Relaxed surfaces of PdZrTe (P4/nmm)

Miller indices refer to the conventional cell with roughly a = 3.9 Å, c = 8.2 Å. A slab's termination, or an adsorbate's site, needn't be the most stable one. Unless it was free, the lattice is the bulk crystal's, which may come from another functional.

A (001) slab (4 Pd, 4 Te and 4 Zr atoms), relaxed in PBEsol:
12
Lattice="3.8792 0 0 0 3.8792 0 0 0 29.4994" pbc="T T F"
Te 2.909 2.909 7.404
Zr 0.97 0.97 8.66
Pd 2.909 0.97 10.616
Pd 0.97 2.909 10.616
Zr 2.909 2.909 12.602
Te 0.97 0.97 13.733
Te 2.909 2.909 15.766
Zr 0.97 0.97 16.897
Pd 2.909 0.97 18.883
Pd 0.97 2.909 18.883
Zr 2.909 2.909 20.839
Te 0.97 0.97 22.095
